Relaxed structures: P-3m1 BaMg2Sb2(0001) on F-43m GaAs(100)

5 cells of BaMg2Sb2(0001) on 6 of GaAs(100), with [1-100] along [01-1]; the film is strained by +0.4% and −3.4% in the plane and +1.1% along its normal. The learned potential PET-MAD placed the film on the substrate, for up to three pairs of terminations. DFT then relaxed up to 6 Å on each side of the interface, with the rest of the substrate held and the rest of the film rigid, and the same atoms of each slab alone.

The interface (48 As, 15 Ba, 48 Ga, 30 Mg and 30 Sb atoms), relaxed in r2SCAN+rVV10:
171
Lattice="0 7.9899 0 -11.9848 -3.9949 0 0 0 60.48" pbc="T T F"
Ga -7.989 -0.001 7.834
Ga -3.994 3.994 7.834
Ga 0.001 7.989 7.834
As -7.993 -2.287 7.928
As -3.998 1.708 7.928
As -7.996 2.286 7.928
As -0.006 2.286 7.928
As -0.003 5.703 7.928
As -4.001 6.281 7.928
Ga -9.991 -2 9.436
Ga -5.997 -1.999 9.435
Ga -9.992 1.996 9.435
Ga -5.996 1.995 9.436
Ga -2.002 1.996 9.435
Ga -2.001 5.99 9.436
As -9.986 -0.004 10.882
As -5.995 -0.003 10.883
As -1.996 -0.004 10.882
As -9.99 3.992 10.883
As -5.991 3.991 10.882
As -2 3.992 10.883
Ga -7.99 0 12.291
Ga -3.995 0 12.291
Ga 0 0 12.291
Ga -7.99 3.995 12.291
Ga -3.995 3.995 12.291
Ga 0 3.995 12.291
As -7.99 -1.998 13.703
As -7.99 1.998 13.703
As -3.995 1.998 13.703
As 0 1.998 13.703
As -3.995 5.992 13.703
As 0 5.992 13.703
Ga -9.987 -1.998 15.116
Ga -5.992 -1.997 15.116
Ga -9.987 1.997 15.116
Ga -5.992 1.998 15.116
Ga -1.997 1.998 15.116
Ga -1.997 5.992 15.116
As -9.987 0 16.528
As -5.992 0 16.528
As -1.997 0 16.528
As -9.987 3.995 16.528
As -5.992 3.995 16.528
As -1.997 3.995 16.528
Ga -7.99 0 17.941
Ga -3.995 0 17.941
Ga 0 0 17.941
Ga -7.99 3.995 17.941
Ga -3.995 3.995 17.941
Ga 0 3.995 17.941
As -7.99 -1.998 19.353
As -7.99 1.998 19.353
As -3.995 1.998 19.353
As 0 1.998 19.353
As -3.995 5.992 19.353
As 0 5.992 19.353
Ga -9.987 -1.998 20.765
Ga -5.992 -1.997 20.765
Ga -9.987 1.997 20.765
Ga -5.992 1.998 20.765
Ga -1.997 1.998 20.765
Ga -1.997 5.992 20.765
As -9.987 0 22.178
As -5.992 0 22.178
As -1.997 0 22.178
As -9.987 3.995 22.178
As -5.992 3.995 22.178
As -1.997 3.995 22.178
Ga -7.993 0.018 23.585
Ga -4.003 -0.033 23.598
Ga -0.002 0.003 23.586
Ga -7.976 3.963 23.592
Ga -3.995 4.018 23.593
Ga 0 4.051 23.589
As -0.01 2.031 24.934
As -8.012 -2.001 24.952
As -7.941 1.981 25.042
As -3.971 1.995 24.954
As -11.981 2.036 25.053
As -4.035 5.98 25.068
Ga -10.013 -2.011 26.329
Ga -5.885 1.856 26.428
Ga -1.985 1.987 26.353
Ga -6.104 5.907 26.444
Ga -9.944 2.109 26.458
Ga -2.017 6.096 26.481
As -9.78 -0.004 27.738
As -2.189 3.99 27.793
As -1.842 0.114 27.888
As -6.073 3.878 27.886
As -10.135 4.112 27.876
As -5.956 -0.111 27.956
Ga -11.951 -0.386 28.63
Ga -3.812 0.171 29.298
Ga -8.176 4.25 29.301
Mg -6.952 1.621 29.575
Mg -11.968 3.621 29.728
Mg -4.775 5.187 29.651
Mg -9.35 -0.483 30.25
Mg -2.329 3.492 30.362
Sb -11.856 -1.74 31.034
Sb -7.147 -1.994 31.093
Sb -4.609 2.063 31.107
Sb -9.378 2.251 31.051
Sb -2.458 6.257 31.072
Ba -11.878 0.967 33.234
Ba -9.492 -3.147 33.331
Ba -7.077 0.816 33.336
Ba -2.284 0.851 33.346
Ba -4.722 4.819 33.375
Sb -9.491 -0.444 35.539
Sb -4.697 -0.444 35.539
Sb -11.888 3.551 35.539
Sb -7.094 3.551 35.539
Sb -2.3 3.551 35.539
Mg -11.888 -1.749 36.434
Mg -7.094 -1.749 36.434
Mg -9.491 2.246 36.434
Mg -4.697 2.246 36.434
Mg -2.3 6.241 36.434
Mg -9.491 -0.473 38.444
Mg -4.697 -0.473 38.444
Mg -11.887 3.522 38.444
Mg -7.093 3.522 38.444
Mg -2.3 3.522 38.444
Sb -11.887 -1.778 39.34
Sb -7.093 -1.778 39.34
Sb -9.49 2.217 39.34
Sb -4.696 2.217 39.34
Sb -2.299 6.211 39.34
Ba -9.49 -3.109 41.559
Ba -11.887 0.886 41.559
Ba -7.093 0.886 41.559
Ba -2.299 0.886 41.559
Ba -4.696 4.881 41.559
Sb -9.491 -0.444 43.779
Sb -4.697 -0.444 43.779
Sb -11.888 3.551 43.779
Sb -7.094 3.551 43.779
Sb -2.3 3.551 43.779
Mg -11.888 -1.749 44.674
Mg -7.094 -1.749 44.674
Mg -9.491 2.246 44.674
Mg -4.697 2.246 44.674
Mg -2.3 6.241 44.674
Mg -9.491 -0.473 46.684
Mg -4.697 -0.473 46.684
Mg -11.887 3.522 46.684
Mg -7.093 3.522 46.684
Mg -2.3 3.522 46.684
Sb -11.887 -1.778 47.58
Sb -7.093 -1.778 47.58
Sb -9.49 2.217 47.58
Sb -4.696 2.217 47.58
Sb -2.299 6.211 47.58
Ba -9.489 -3.082 49.791
Ba -11.886 0.913 49.791
Ba -7.092 0.913 49.791
Ba -2.298 0.913 49.791
Ba -4.695 4.908 49.791
Sb -9.493 -0.413 52.119
Sb -4.699 -0.413 52.119
Sb -11.89 3.582 52.119
Sb -7.096 3.582 52.119
Sb -2.302 3.581 52.119
Mg -11.892 -1.712 52.695
Mg -7.098 -1.712 52.695
Mg -9.495 2.283 52.695
Mg -4.701 2.283 52.695
Mg -2.304 6.278 52.695

The strained slab of P-3m1 BaMg2Sb2(0001) alone (15 Ba, 30 Mg and 30 Sb atoms), relaxed in r2SCAN+rVV10:
75
Lattice="0 7.9899 0 -11.9848 -3.9949 0 0 0 35.84" pbc="T T F"
Mg -9.488 -0.51 6.782
Mg -4.693 -0.507 6.784
Mg -11.886 3.486 6.781
Mg -7.092 3.487 6.783
Mg -2.297 3.485 6.782
Sb -11.883 -1.81 7.366
Sb -7.088 -1.808 7.366
Sb -9.487 2.185 7.367
Sb -4.692 2.186 7.374
Sb -2.295 6.181 7.363
Ba -9.486 -3.136 9.692
Ba -11.882 0.859 9.691
Ba -7.09 0.857 9.693
Ba -2.296 0.857 9.691
Ba -4.69 4.851 9.69
Sb -9.484 -0.443 11.903
Sb -4.69 -0.443 11.903
Sb -11.881 3.552 11.903
Sb -7.087 3.552 11.903
Sb -2.293 3.552 11.903
Mg -11.881 -1.748 12.798
Mg -7.087 -1.748 12.798
Mg -9.484 2.247 12.798
Mg -4.69 2.247 12.798
Mg -2.293 6.242 12.798
Mg -9.484 -0.472 14.808
Mg -4.69 -0.472 14.808
Mg -11.881 3.523 14.808
Mg -7.087 3.523 14.808
Mg -2.293 3.523 14.808
Sb -11.88 -1.777 15.704
Sb -7.087 -1.777 15.704
Sb -9.483 2.218 15.704
Sb -4.69 2.218 15.704
Sb -2.293 6.213 15.704
Ba -9.484 -3.107 17.923
Ba -11.881 0.888 17.923
Ba -7.087 0.888 17.923
Ba -2.293 0.888 17.923
Ba -4.69 4.883 17.923
Sb -9.484 -0.443 20.143
Sb -4.69 -0.443 20.143
Sb -11.881 3.552 20.143
Sb -7.087 3.552 20.143
Sb -2.293 3.552 20.143
Mg -11.881 -1.748 21.038
Mg -7.087 -1.748 21.038
Mg -9.484 2.247 21.038
Mg -4.69 2.247 21.038
Mg -2.293 6.242 21.038
Mg -9.484 -0.472 23.048
Mg -4.69 -0.472 23.048
Mg -11.881 3.523 23.048
Mg -7.087 3.523 23.048
Mg -2.293 3.523 23.048
Sb -11.88 -1.777 23.944
Sb -7.087 -1.777 23.944
Sb -9.483 2.218 23.944
Sb -4.69 2.218 23.944
Sb -2.293 6.213 23.944
Ba -9.482 -3.081 26.155
Ba -11.879 0.914 26.155
Ba -7.085 0.914 26.155
Ba -2.291 0.914 26.155
Ba -4.688 4.909 26.155
Sb -9.486 -0.412 28.483
Sb -4.692 -0.412 28.483
Sb -11.883 3.583 28.483
Sb -7.089 3.583 28.483
Sb -2.295 3.583 28.483
Mg -11.885 -1.711 29.059
Mg -7.091 -1.711 29.059
Mg -9.488 2.284 29.059
Mg -4.694 2.284 29.059
Mg -2.297 6.279 29.059

The interface (48 As, 15 Ba, 48 Ga, 30 Mg and 30 Sb atoms), relaxed in r2SCAN+rVV10:
171
Lattice="0 7.9899 0 -11.9848 -3.9949 0 0 0 60.48" pbc="T T F"
As -7.987 -2.018 6.674
As -11.982 1.977 6.674
As -3.993 1.977 6.674
Ga -9.488 -2.001 8.459
Ga -6.496 -2.001 8.466
Ga -10.491 1.994 8.466
Ga -5.493 1.994 8.459
Ga -2.501 1.994 8.466
Ga -1.498 5.989 8.459
As -9.986 -0.004 9.787
As -5.993 -0.001 9.785
As -1.997 -0.004 9.787
As -9.988 3.994 9.785
As -5.992 3.991 9.787
As -1.998 3.994 9.785
Ga -7.99 0.022 11.218
Ga -3.996 -0.021 11.217
Ga 0 0.022 11.218
Ga -7.991 3.974 11.217
Ga -3.995 4.017 11.218
Ga -0.001 3.974 11.217
As -7.99 -1.998 12.633
As -7.99 1.998 12.633
As -3.995 1.998 12.633
As 0 1.998 12.633
As -3.995 5.992 12.633
As 0 5.992 12.633
Ga -9.987 -1.998 14.046
Ga -5.992 -1.997 14.046
Ga -9.987 1.997 14.046
Ga -5.992 1.998 14.046
Ga -1.997 1.998 14.046
Ga -1.997 5.992 14.046
As -9.987 0 15.458
As -5.992 0 15.458
As -1.997 0 15.458
As -9.987 3.995 15.458
As -5.992 3.995 15.458
As -1.997 3.995 15.458
Ga -7.99 0 16.87
Ga -3.995 0 16.87
Ga 0 0 16.87
Ga -7.99 3.995 16.87
Ga -3.995 3.995 16.87
Ga 0 3.995 16.87
As -7.99 -1.998 18.283
As -7.99 1.998 18.283
As -3.995 1.998 18.283
As 0 1.998 18.283
As -3.995 5.992 18.283
As 0 5.992 18.283
Ga -9.987 -1.998 19.695
Ga -5.992 -1.997 19.695
Ga -9.987 1.997 19.695
Ga -5.992 1.998 19.695
Ga -1.997 1.998 19.695
Ga -1.997 5.992 19.695
As -9.987 0 21.108
As -5.992 0 21.108
As -1.997 0 21.108
As -9.987 3.995 21.108
As -5.992 3.995 21.108
As -1.997 3.995 21.108
Ga -7.99 0 22.52
Ga -3.995 0 22.52
Ga 0 0 22.52
Ga -7.99 3.995 22.52
Ga -3.995 3.995 22.52
Ga 0 3.995 22.52
As -7.969 -1.988 23.926
As -7.941 2.004 23.936
As -4.023 2.012 23.931
As -4.014 5.992 23.949
As -0.003 5.975 23.915
As -0.006 2.002 23.954
Ga -9.956 -1.979 25.335
Ga -9.97 1.914 25.277
Ga -2.041 2.033 25.342
Ga -1.991 5.892 25.333
Ga -6.008 -1.892 25.403
Ga -5.97 2.121 25.43
As -9.932 3.915 26.649
As -2.126 -0.054 26.676
As -9.879 0.004 26.799
As -6.157 0.13 26.852
As -2.091 3.971 26.881
As -5.831 4.158 26.88
Ga -0.039 0.349 27.789
Ga -11.946 -0.608 27.869
Ga -7.9 3.779 28.042
Ga -4.145 -0.255 28.088
Ga -8.053 -0.204 28.557
Ga -3.934 3.955 28.67
As -11.353 -2.236 29.555
As -8.548 2.177 29.659
As -3.383 6.369 29.843
Mg -1.53 0.097 30.857
Mg -7.461 -0.772 31.186
Mg -4.685 3.259 31.213
Mg -9.874 3.654 31.348
Mg -0.143 3.414 31.56
Sb -7.175 2.044 31.944
Sb -4.975 6.041 31.931
Sb -0.037 6.133 32.214
Sb -9.671 -1.832 32.521
Sb -2.475 2.132 32.465
Ba -4.862 0.786 34.419
Ba -7.239 4.803 34.43
Ba -2.467 4.897 34.402
Ba -0.081 0.806 34.53
Ba -9.656 0.893 34.452
Sb -7.257 -0.459 36.659
Sb -2.463 -0.459 36.659
Sb -9.654 3.536 36.659
Sb -4.86 3.536 36.659
Sb -0.066 3.536 36.659
Mg -9.654 -1.764 37.554
Mg -7.257 2.231 37.554
Mg -2.463 2.231 37.554
Mg -4.86 6.226 37.554
Mg -0.066 6.226 37.554
Mg -7.257 -0.488 39.564
Mg -2.463 -0.488 39.564
Mg -9.654 3.507 39.564
Mg -4.86 3.507 39.564
Mg -0.066 3.507 39.564
Sb -9.654 -1.793 40.459
Sb -7.257 2.202 40.459
Sb -2.463 2.202 40.459
Sb -4.86 6.197 40.459
Sb -0.066 6.197 40.459
Ba -9.654 0.871 42.679
Ba -4.86 0.872 42.679
Ba -0.066 0.872 42.679
Ba -7.257 4.866 42.679
Ba -2.463 4.866 42.679
Sb -7.257 -0.459 44.899
Sb -2.463 -0.459 44.899
Sb -9.654 3.536 44.899
Sb -4.86 3.536 44.899
Sb -0.066 3.536 44.899
Mg -9.654 -1.764 45.794
Mg -7.257 2.231 45.794
Mg -2.463 2.231 45.794
Mg -4.86 6.226 45.794
Mg -0.066 6.226 45.794
Mg -7.257 -0.488 47.804
Mg -2.463 -0.488 47.804
Mg -9.654 3.507 47.804
Mg -4.86 3.507 47.804
Mg -0.066 3.507 47.804
Sb -9.654 -1.793 48.7
Sb -7.257 2.202 48.7
Sb -2.463 2.202 48.7
Sb -4.86 6.197 48.7
Sb -0.066 6.197 48.7
Ba -9.652 0.898 50.911
Ba -4.858 0.898 50.911
Ba -0.064 0.898 50.911
Ba -7.255 4.893 50.911
Ba -2.461 4.893 50.911
Sb -7.259 -0.428 53.239
Sb -2.465 -0.428 53.239
Sb -9.656 3.567 53.239
Sb -4.862 3.567 53.239
Sb -0.068 3.567 53.239
Mg -9.658 -1.727 53.815
Mg -7.261 2.268 53.815
Mg -2.467 2.268 53.815
Mg -4.864 6.263 53.815
Mg -0.07 6.263 53.815
